Relaxed structures from a DFT study of P on In's site near the interface of Al2O3 on In-terminated InP(001)

They can include metastable forms and reference structures, such as a clean host or a free molecule. Learned potentials proposed many of the starting structures, and made any amorphous part.

A periodic cell (Al58H2In55O98P49), relaxed in r2SCAN:
262
Lattice="11.8136 0 0 0 11.8136 0 0.3338 0.4991 31.6408" pbc="T T T"
In 6.466 5.707 0.009
In 0.514 0.129 0.081
In 8.99 3.037 0.144
O 7.888 10.844 0.114
In 2.77 3.294 0.22
In 11.505 6.285 0.175
In 6.057 0.035 0.424
In 8.919 9.221 0.908
In 2.939 9.079 1.008
P 4.518 4.752 1.535
P 7.405 1.774 1.692
P 10.279 4.636 1.693
P 1.542 1.713 1.82
P 1.353 7.403 1.841
P 7.308 7.481 1.765
P 10.643 10.773 1.851
P 4.547 10.638 2.042
In 5.885 3.271 3.133
In 8.957 0.298 3.186
In 11.81 3.188 3.181
In 3.057 6.061 3.208
In 8.837 6.082 3.25
In 0.037 9.103 3.31
In 2.962 0.324 3.386
In 5.967 8.98 3.364
P 4.528 1.778 4.733
P 10.352 1.765 4.736
P 1.533 4.614 4.671
P 7.365 4.633 4.733
P 10.349 7.575 4.703
P 7.498 10.562 4.665
P 4.408 7.574 4.771
P 1.537 10.553 4.789
In 5.989 0.212 6.146
In 11.873 6.113 6.149
In 11.821 0.242 6.188
In 2.985 3.182 6.206
In 8.861 3.186 6.218
In 5.924 6.117 6.223
In 8.91 9.079 6.19
In 2.99 9.087 6.264
P 10.379 4.66 7.646
P 1.504 1.702 7.667
P 7.41 1.677 7.683
P 4.442 4.651 7.692
P 1.495 7.589 7.675
P 7.408 7.623 7.664
P 4.507 10.579 7.662
P 10.362 10.562 7.67
In 3 0.228 9.123
In 5.92 3.157 9.142
In 11.832 3.177 9.142
In 8.9 6.135 9.113
In 11.828 9.074 9.135
In 8.882 0.204 9.165
In 2.971 6.126 9.16
In 5.941 9.088 9.165
P 4.434 1.712 10.633
P 10.355 1.7 10.621
P 1.475 4.672 10.629
P 7.412 4.655 10.571
P 4.463 7.588 10.626
P 10.376 7.577 10.612
P 1.505 10.565 10.571
P 7.412 10.547 10.659
In 2.934 9.06 12.043
In 11.853 0.214 12.071
In 5.935 0.256 12.104
In 2.941 3.196 12.095
In 8.874 3.204 12.07
In 5.951 6.095 12.091
In 11.829 6.128 12.147
In 8.887 9.016 12.093
P 4.415 10.531 13.466
P 10.419 10.473 13.5
P 1.408 1.779 13.566
P 7.423 1.758 13.56
P 4.441 4.649 13.576
P 10.339 4.637 13.615
P 7.478 7.484 13.591
P 1.484 7.637 13.61
In 6.024 9.128 14.874
In 2.924 12.039 14.859
In 8.918 11.952 14.89
In 2.965 6.134 15.039
In 5.903 3.181 15.074
In 11.739 9.004 15.14
In 11.726 3.174 15.174
In 8.945 6.059 15.203
P 7.232 10.779 16.276
P 4.404 1.569 16.401
P 4.58 7.614 16.4
P 1.364 10.736 16.381
P 10.271 1.551 16.607
P 1.422 4.774 16.557
P 7.378 4.57 16.707
P 10.406 7.499 16.791
In 3.014 9.2 17.479
In 8.689 9.225 17.507
In 2.904 3.082 17.644
In 8.232 2.438 17.906
In 6.248 6.504 17.978
P 5.301 0.334 18.196
In 0.27 0.452 18.166
O 6.586 1.169 18.433
O 1.51 7.995 18.371
In 0.414 6.251 18.464
O 7.218 8.179 18.607
O 1.449 2.05 18.786
O 4.372 3.357 19.113
O 2.611 10.228 19.328
O 8.555 10.289 19.389
O 4.36 0.666 19.582
H 8.729 2.171 19.596
O 3.366 6.02 19.665
Al 1.29 9.04 19.754
O 0.656 4.618 19.903
Al 4.577 4.845 19.988
O 6.059 5.83 19.974
Al 7.056 9.32 19.977
O 11.387 9.362 20.003
O 11.48 11.814 20.099
O 5.467 9.982 20.186
Al 1.08 2.938 20.253
Al 10.056 10.658 20.321
Al 3.952 10.775 20.372
O 11.693 6.969 20.63
Al 4.467 2.275 20.654
O 6.361 2.281 20.953
O 11.37 2.503 21.045
Al 8.014 1.522 21.119
Al 3.069 6.842 21.137
O 2.237 8.357 21.109
O 2.579 2.926 21.216
O 9.504 0.48 21.379
Al 0.425 5.524 21.394
O 7.211 8.185 21.399
Al 6.185 6.728 21.542
Al 10.936 8.365 21.514
O 4.746 3.987 21.56
O 9.546 9.594 21.651
Al 11.341 0.81 21.798
O 8.541 3.129 21.873
O 3.097 10.674 22.01
Al 6.66 3.691 22.125
O 2.095 5.659 22.118
O 4.517 6.905 22.144
O 4.313 1.111 22.16
Al 10.271 3.302 22.222
O 7.287 11.992 22.153
O 10.929 4.928 22.437
O 1.207 0.934 22.538
Al 3.03 4.072 22.573
O 6.876 5.44 22.565
O 9.849 7.409 22.657
Al 8.447 8.568 22.701
O 0.304 9.07 22.693
Al 2.116 9.265 22.657
Al 2.841 0.39 22.914
Al 5.904 0.977 22.861
Al 8.943 11.496 23.036
O 10.828 11.483 23.244
O 10.96 2.317 23.504
O 6.407 2.612 23.523
Al 10.218 6.05 23.683
O 1.579 3.728 23.758
O 4.12 4.731 23.849
O 2.857 8.095 23.797
O 8.501 9.981 23.89
Al 0.996 2.046 23.964
Al 3.79 6.551 23.957
O 7.582 7.696 24.047
Al 11.74 10.222 24.013
O 8.778 1.11 24.167
Al 7.192 6.007 24.255
O 1.734 10.303 24.289
O 2.83 1.253 24.475
O 8.905 5.192 24.462
O 6.096 0.404 24.596
O 11.696 6.371 24.624
Al 7.267 1.739 24.792
Al 1.148 5.098 24.877
O 5.281 6.807 24.871
Al 10.255 1.618 25.12
Al 2.368 8.95 25.277
Al 8.143 8.941 25.314
O 12.058 1.391 25.42
Al 4.99 4.568 25.384
O 6.74 4.726 25.398
O 2.594 5.932 25.389
O 10.954 9.555 25.437
O 6.327 9.545 25.592
O 9.419 7.578 25.775
Al 8.474 4.117 25.906
Al 11.337 7.76 25.907
Al 3.679 1.387 26.042
O 10.166 3.297 26.001
O 4.585 2.961 26.119
Al 5.381 8.139 26.061
Al 6.051 11.214 26.073
O 7.768 2.488 26.246
O 1.216 8.298 26.417
O 3.706 8.716 26.383
O 9.703 0.453 26.498
O 1.013 4.263 26.453
O 4.537 11.797 26.736
O 8.556 9.714 26.917
Al 10.237 10.507 26.907
Al 0.741 0.948 27.009
O 4.48 5.314 27.02
Al 2.599 5.067 27.149
O 11.071 6.513 27.217
O 2.381 1.428 27.287
Al 11.39 3.571 27.253
Al 9.307 6.628 27.254
O 6.542 7.436 27.253
O 12.045 11.152 27.258
O 8.613 5.036 27.445
O 6.91 12.07 27.407
Al 8.394 1.277 27.595
Al 2.579 8.061 27.773
Al 4.801 3.627 27.887
O 11.528 1.972 28.051
O 1.91 6.397 28.122
Al 5.537 6.312 28.283
Al 7.638 8.844 28.271
O 3.059 3.772 28.369
O 10.792 9.408 28.432
Al 5.366 12.144 28.533
O 4.876 2.053 28.611
Al 12.071 6.113 28.575
O 4.136 7.521 28.57
O 6.066 9.675 28.623
O 6.138 4.611 28.655
O 8.825 7.46 28.675
O 8.54 2.664 28.762
O 11.655 4.41 28.831
Al 0.397 10.34 28.788
Al 3.056 1.906 28.931
Al 7.866 4.244 28.916
O 1.99 9.501 28.873
O 9.204 12.111 29.038
O 3.669 11.931 29.331
Al 10.659 1.199 29.425
Al 5.161 8.545 29.582
Al 9.997 8.384 29.692
O 11.466 7.102 29.818
O 8.458 9.533 29.778
O 6.125 7.09 29.932
O 11.787 11.688 29.91
Al 3.014 10.492 29.981
Al 8.034 11.203 30.001
O 6.433 12.015 30.014
O 1.733 2.136 30.137
Al 0.564 3.476 30.183
O 8.122 4.829 30.615
O 10.908 2.464 30.73
O 4.169 9.37 30.726
H 4.289 2.963 30.877
O 1.282 4.726 31.197
O 10.362 8.427 31.442
O 2.111 10.83 31.44

A periodic cell (Al58H2In55O98P49), relaxed in r2SCAN:
262
Lattice="11.8136 0 0 0 11.8136 0 0.3338 0.4991 31.6408" pbc="T T T"
In 6.445 5.733 0.005
In 0.502 0.149 0.083
In 8.97 3.064 0.139
O 7.878 10.87 0.126
In 2.755 3.319 0.221
In 11.501 6.3 0.17
In 6.047 0.055 0.441
In 8.908 9.24 0.907
In 2.922 9.091 1.001
P 4.511 4.767 1.529
P 7.401 1.795 1.692
P 10.274 4.651 1.686
P 1.54 1.727 1.816
P 1.348 7.41 1.837
P 7.3 7.496 1.755
P 10.638 10.789 1.843
P 4.535 10.642 2.037
In 5.883 3.291 3.126
In 8.957 0.317 3.178
In 11.806 3.201 3.172
In 3.057 6.072 3.202
In 8.833 6.098 3.235
In 0.034 9.116 3.294
In 2.959 0.333 3.378
In 5.961 8.989 3.358
P 7.502 10.57 4.645
P 4.537 1.782 4.712
P 10.36 1.772 4.729
P 1.544 4.613 4.657
P 7.372 4.644 4.719
P 10.35 7.585 4.684
P 4.412 7.576 4.766
P 1.539 10.556 4.774
In 6 0.222 6.124
In 0.069 6.12 6.116
In 11.83 0.243 6.175
In 2.998 3.177 6.189
In 8.873 3.201 6.202
In 5.935 6.121 6.214
In 2.989 9.089 6.249
In 8.915 9.089 6.17
P 10.404 4.67 7.619
P 7.426 7.627 7.644
P 4.516 10.582 7.627
P 1.525 1.693 7.65
P 7.428 1.683 7.655
P 4.465 4.636 7.674
P 1.496 7.583 7.653
P 10.374 10.56 7.653
In 3.018 0.212 9.107
In 8.906 0.221 9.136
In 5.953 3.155 9.131
In 11.86 3.184 9.11
In 2.974 6.102 9.118
In 8.939 6.153 9.086
In 5.946 9.095 9.125
In 11.825 9.057 9.12
P 7.482 4.65 10.534
P 1.522 10.531 10.543
P 4.467 1.692 10.604
P 10.393 1.71 10.584
P 1.5 4.657 10.615
P 4.472 7.568 10.556
P 10.39 7.573 10.63
P 7.428 10.553 10.604
In 11.884 0.209 12.02
In 6.002 6.109 11.994
In 2.912 8.969 11.998
In 5.977 0.243 12.073
In 2.977 3.166 12.067
In 8.966 3.239 12.061
In 8.881 9.052 12.07
In 11.85 6.093 12.15
P 4.42 10.465 13.354
P 1.442 1.749 13.53
P 7.466 1.789 13.492
P 4.527 4.651 13.465
P 7.454 7.513 13.544
P 10.402 10.533 13.458
P 1.487 7.59 13.638
P 10.414 4.623 13.681
In 5.88 9.024 14.837
In 2.921 11.933 14.752
In 9.073 0.363 14.869
In 5.997 3.259 15.007
In 3.024 6.025 14.974
In 11.644 8.992 15.08
In 8.981 6.16 15.157
In 11.8 3.09 15.257
P 7.361 10.701 16.031
P 4.739 1.285 16.099
P 1.372 10.657 16.32
P 2.033 4.176 16.437
P 4.519 7.552 16.463
P 10.488 1.424 16.698
P 7.47 4.609 16.657
P 10.405 7.546 16.755
P 6.036 11.816 17.439
In 2.873 9.085 17.555
In 8.719 9.212 17.575
In 8.52 2.521 17.822
In 6.32 6.488 17.947
In 3.355 2.101 17.98
O 6.953 1.098 18.065
In 1.639 5.638 18.353
O 1.455 7.698 18.384
O 7.139 8.245 18.587
In 0.864 11.733 18.599
O 1.438 1.928 18.846
O 4.473 3.324 19.174
O 2.444 10.307 19.238
O 8.455 10.337 19.408
H 8.647 2.337 19.599
O 3.33 5.956 19.701
O 3.911 0.803 19.752
O 0.708 4.61 19.944
Al 0.856 8.397 19.859
O 11.135 9.266 19.933
Al 4.622 4.801 20.017
O 6.021 5.883 19.965
Al 6.913 9.391 19.955
O 5.313 10.03 20.112
Al 1.088 2.892 20.283
Al 9.967 10.704 20.343
Al 3.819 10.908 20.277
O 11.519 11.695 20.287
Al 4.411 2.224 20.761
O 11.8 7.121 20.847
O 6.323 2.238 21.011
O 11.356 2.51 21.048
O 2.243 8.365 21.025
Al 7.992 1.542 21.127
Al 3.079 6.863 21.192
O 2.572 2.968 21.258
O 9.485 0.53 21.364
Al 0.423 5.554 21.406
O 7.138 8.265 21.396
Al 6.181 6.759 21.542
O 4.753 4.009 21.609
Al 10.803 8.455 21.621
O 9.464 9.719 21.742
Al 11.322 0.832 21.86
O 8.513 3.157 21.88
O 3.036 10.721 21.969
O 2.098 5.68 22.135
O 4.522 6.918 22.149
Al 10.249 3.325 22.209
Al 6.648 3.7 22.154
O 7.282 11.991 22.175
O 4.293 1.164 22.327
O 10.879 4.976 22.392
O 1.189 0.976 22.578
Al 3.017 4.094 22.61
O 6.87 5.473 22.564
Al 2.086 9.312 22.571
O 9.741 7.462 22.67
Al 8.335 8.644 22.737
O 0.266 9.179 22.66
Al 5.913 0.999 22.895
Al 2.81 0.384 22.968
Al 8.915 11.508 23.049
O 10.787 11.546 23.305
O 10.942 2.364 23.507
O 6.411 2.646 23.564
Al 10.171 6.084 23.663
O 2.806 8.122 23.738
O 1.55 3.774 23.777
O 4.093 4.761 23.885
O 8.439 10.025 23.948
Al 0.991 2.085 23.997
Al 3.749 6.58 23.994
Al 11.739 10.294 24.031
O 7.518 7.738 24.069
O 8.758 1.148 24.171
Al 7.152 6.043 24.265
O 1.732 10.358 24.269
O 2.767 1.277 24.532
O 8.873 5.233 24.465
O 6.101 0.43 24.632
O 11.652 6.411 24.598
Al 7.26 1.765 24.827
Al 1.109 5.145 24.887
O 5.247 6.851 24.879
Al 10.232 1.649 25.117
Al 2.342 8.978 25.231
O 12.026 1.443 25.442
Al 4.978 4.562 25.398
O 6.718 4.762 25.411
O 2.55 5.991 25.391
Al 8.101 8.972 25.352
O 10.933 9.593 25.429
O 6.298 9.578 25.629
O 9.385 7.618 25.781
Al 8.455 4.153 25.912
Al 11.304 7.801 25.897
O 10.144 3.337 26
Al 3.65 1.404 26.073
O 4.569 2.97 26.14
Al 5.353 8.171 26.076
Al 6.036 11.247 26.104
O 7.751 2.527 26.275
O 3.672 8.755 26.346
O 1.19 8.334 26.383
O 9.676 0.488 26.507
O 0.988 4.306 26.461
O 4.519 11.824 26.767
O 8.537 9.749 26.942
Al 10.213 10.544 26.91
Al 0.716 0.984 27.024
O 4.453 5.333 27.013
Al 2.576 5.101 27.156
O 11.05 6.55 27.206
O 2.356 1.453 27.319
Al 11.365 3.603 27.256
Al 9.284 6.662 27.259
O 6.534 7.459 27.25
O 12.018 11.185 27.253
O 6.892 12.107 27.436
O 8.597 5.069 27.451
Al 8.379 1.311 27.615
Al 2.554 8.103 27.741
Al 4.775 3.652 27.901
O 11.503 2.008 28.062
O 1.89 6.442 28.114
Al 5.522 6.336 28.27
Al 7.628 8.873 28.292
O 3.034 3.806 28.378
O 10.776 9.436 28.432
O 4.124 7.562 28.522
O 4.853 2.086 28.636
O 6.12 4.637 28.647
Al 12.051 6.148 28.565
O 6.058 9.698 28.638
Al 5.348 12.18 28.557
O 8.81 7.488 28.687
O 8.534 2.697 28.783
O 11.636 4.446 28.832
Al 0.378 10.373 28.783
Al 7.849 4.274 28.919
O 1.972 9.536 28.852
Al 3.035 1.934 28.956
O 9.188 12.14 29.051
Al 10.639 1.233 29.436
O 3.653 11.961 29.356
Al 5.135 8.564 29.571
Al 9.991 8.411 29.698
O 11.452 7.131 29.813
O 8.45 9.559 29.796
O 6.085 7.104 29.927
O 11.774 11.721 29.905
Al 2.99 10.512 29.977
Al 8.02 11.23 30.014
O 6.417 12.041 30.032
O 1.71 2.168 30.151
Al 0.543 3.51 30.186
O 8.102 4.862 30.615
O 10.892 2.497 30.736
O 4.137 9.377 30.715
H 4.265 2.993 30.865
O 1.268 4.759 31.195
O 10.361 8.449 31.448
O 2.083 10.837 31.437

A periodic cell (Al58H2In55O98P49), relaxed in r2SCAN:
262
Lattice="11.8136 0 0 0 11.8136 0 0.3338 0.4991 31.6408" pbc="T T T"
In 6.475 5.676 0.021
In 0.492 0.139 0.066
O 7.876 10.862 0.083
In 9.01 3.036 0.166
In 2.767 3.279 0.212
In 11.524 6.281 0.18
In 6.054 0.06 0.386
In 8.905 9.229 0.862
In 2.931 9.105 1.01
P 4.509 4.744 1.542
P 7.401 1.777 1.696
P 10.288 4.647 1.706
P 1.528 1.714 1.818
P 1.357 7.418 1.847
P 7.307 7.489 1.753
P 10.621 10.777 1.843
P 4.554 10.662 2.027
In 5.883 3.273 3.141
In 8.948 0.302 3.194
In 11.815 3.196 3.19
In 3.058 6.071 3.211
In 8.835 6.102 3.246
In 11.835 9.115 3.303
In 2.96 0.332 3.378
In 5.965 8.996 3.351
P 4.516 1.787 4.741
P 10.346 1.779 4.742
P 1.529 4.629 4.684
P 7.362 4.652 4.732
P 10.339 7.591 4.711
P 7.479 10.577 4.68
P 4.405 7.595 4.771
P 1.527 10.566 4.783
In 5.97 0.229 6.165
In 11.817 0.256 6.188
In 2.981 3.194 6.216
In 8.863 3.215 6.219
In 5.921 6.136 6.223
In 11.861 6.129 6.157
In 8.899 9.095 6.197
In 2.974 9.101 6.261
P 1.493 1.717 7.68
P 7.407 1.712 7.681
P 4.441 4.671 7.698
P 10.366 4.69 7.673
P 1.477 7.609 7.686
P 7.398 7.64 7.678
P 4.472 10.596 7.68
P 10.353 10.583 7.675
In 5.933 3.195 9.15
In 8.888 6.171 9.148
In 11.805 9.091 9.147
In 2.964 0.238 9.158
In 8.878 0.241 9.157
In 11.828 3.198 9.155
In 2.958 6.141 9.157
In 5.919 9.107 9.165
P 4.455 1.722 10.617
P 10.345 1.728 10.635
P 1.474 4.691 10.644
P 7.404 4.695 10.62
P 4.441 7.603 10.629
P 1.443 10.583 10.62
P 7.394 10.588 10.634
P 10.345 7.632 10.66
In 2.902 9.062 12.044
In 11.769 0.22 12.134
In 5.944 0.279 12.108
In 2.978 3.204 12.068
In 8.894 3.243 12.097
In 11.814 6.149 12.15
In 5.931 6.152 12.129
In 8.841 9.102 12.118
P 4.409 10.543 13.442
P 1.483 1.742 13.513
P 7.423 1.788 13.577
P 4.46 4.637 13.593
P 10.347 4.675 13.645
P 7.4 7.623 13.627
P 1.453 7.658 13.627
P 10.222 10.611 13.635
In 2.929 11.989 14.88
In 2.967 6.124 15.014
In 5.884 9.183 14.988
In 11.826 3.13 15.067
In 5.978 3.221 15.108
In 8.878 6.158 15.146
In 11.666 9.084 15.075
In 8.804 0.349 15.176
P 4.532 1.49 16.398
P 1.36 10.69 16.383
P 1.514 4.648 16.494
P 4.516 7.574 16.456
P 6.998 10.877 16.529
P 10.494 1.635 16.632
P 7.439 4.645 16.674
P 10.331 7.605 16.695
In 2.727 8.919 17.499
In 8.655 9.276 17.594
In 2.972 2.97 17.669
In 6.263 6.487 17.977
In 9.13 3.222 18.093
P 5.582 0.552 18.215
In 0.375 0.371 18.252
In 11.951 5.926 18.268
O 1.282 7.672 18.382
H 10.262 4.686 18.495
O 7.256 8.123 18.632
O 1.543 2.008 18.874
O 4.36 11.866 19.066
O 8.382 1.777 19.221
O 4.38 3.253 19.215
O 2.369 9.938 19.306
O 8.475 10.261 19.479
O 3.5 6.025 19.658
Al 1.04 8.621 19.845
O 0.756 4.662 19.94
Al 4.666 4.823 19.982
O 6.16 5.777 19.986
Al 7.009 9.237 20.013
O 11.204 9.313 19.99
O 5.332 9.647 20.134
O 11.517 11.767 20.141
Al 3.806 10.431 20.239
Al 1.127 2.964 20.293
Al 10.008 10.702 20.357
O 11.818 7.123 20.757
Al 8.065 1.502 20.902
Al 4.423 2.435 20.874
O 6.289 2.229 21.035
O 11.395 2.516 21.005
Al 3.171 6.814 21.144
O 2.286 8.286 21.138
O 2.608 2.965 21.303
O 9.562 0.49 21.4
Al 0.489 5.601 21.4
O 7.242 8.161 21.441
O 4.772 4.075 21.609
Al 6.23 6.696 21.562
Al 10.863 8.437 21.594
Al 11.35 0.823 21.809
O 8.56 3.142 21.771
O 9.511 9.705 21.773
O 3.069 10.638 21.931
O 7.327 11.956 22.038
O 4.309 1.065 22.071
Al 6.78 3.679 22.126
O 2.151 5.681 22.138
Al 10.286 3.32 22.167
O 4.581 6.909 22.189
O 10.944 4.966 22.378
O 1.226 0.944 22.511
O 6.944 5.43 22.583
Al 2.118 9.246 22.642
Al 5.973 1.015 22.71
Al 3.021 4.131 22.651
O 9.815 7.441 22.684
O 0.305 9.132 22.69
Al 8.411 8.606 22.769
Al 2.849 12.165 22.868
Al 8.949 11.474 22.996
O 10.845 11.533 23.319
O 10.98 2.339 23.458
O 6.436 2.63 23.51
Al 10.241 6.054 23.658
O 1.571 3.759 23.785
O 2.865 8.11 23.817
Al 1.025 2.055 23.943
O 4.126 4.758 23.893
Al 3.799 6.576 23.986
O 8.462 10.008 23.958
Al 11.77 10.265 24.04
O 8.777 1.114 24.123
O 7.564 7.701 24.094
Al 7.258 5.995 24.267
O 1.77 10.333 24.284
O 2.858 1.281 24.414
O 6.1 0.396 24.5
O 8.948 5.183 24.456
O 11.703 6.387 24.613
Al 7.268 1.722 24.756
Al 1.142 5.117 24.913
O 5.262 6.796 24.94
Al 10.271 1.583 25.055
Al 2.384 8.979 25.289
O 12.078 1.393 25.39
Al 5.02 4.636 25.413
O 6.777 4.747 25.42
O 2.59 5.945 25.423
Al 8.13 8.949 25.363
O 10.97 9.557 25.44
O 6.317 9.546 25.627
O 9.421 7.585 25.796
Al 8.501 4.093 25.901
Al 11.342 7.773 25.913
Al 3.685 1.427 25.998
O 10.179 3.271 25.975
Al 6.038 11.239 25.997
O 4.591 3.002 26.114
Al 5.38 8.142 26.108
O 7.768 2.472 26.219
O 1.227 8.309 26.418
O 3.709 8.744 26.407
O 9.714 0.44 26.459
O 1.008 4.273 26.477
O 4.537 11.83 26.682
Al 10.242 10.507 26.909
Al 0.743 0.956 26.988
O 8.567 9.708 26.957
O 4.491 5.331 27.06
O 2.384 1.45 27.25
Al 11.378 3.564 27.247
Al 2.607 5.075 27.166
O 11.088 6.516 27.215
Al 9.324 6.619 27.264
O 6.561 7.441 27.288
O 12.053 11.159 27.257
O 8.653 5.014 27.444
O 6.903 12.064 27.356
Al 8.401 1.256 27.548
Al 2.583 8.07 27.783
Al 4.812 3.634 27.887
O 11.529 1.967 28.042
O 1.921 6.405 28.142
Al 5.553 6.309 28.309
Al 7.661 8.822 28.302
O 3.066 3.774 28.376
O 10.811 9.397 28.432
Al 5.371 12.155 28.489
O 4.878 2.056 28.598
Al 12.079 6.104 28.576
O 4.151 7.538 28.575
O 8.589 2.639 28.734
O 6.169 4.599 28.653
O 8.846 7.439 28.697
O 6.112 9.668 28.688
O 11.645 4.404 28.83
Al 0.399 10.351 28.791
Al 3.056 1.905 28.903
Al 7.897 4.217 28.91
O 1.989 9.506 28.882
O 9.197 12.075 28.99
O 3.673 11.924 29.287
Al 10.624 1.207 29.402
Al 5.172 8.542 29.61
Al 10.028 8.372 29.699
O 11.475 7.086 29.824
O 8.493 9.514 29.812
O 11.761 11.697 29.906
O 6.115 7.07 29.961
Al 3.021 10.5 29.974
Al 8.019 11.185 29.969
O 6.436 12.038 29.977
O 1.742 2.133 30.125
Al 0.563 3.467 30.172
O 8.135 4.799 30.616
O 10.906 2.456 30.726
O 4.167 9.377 30.736
H 4.31 2.944 30.899
O 1.281 4.715 31.192
O 2.117 10.859 31.43
O 10.398 8.428 31.453
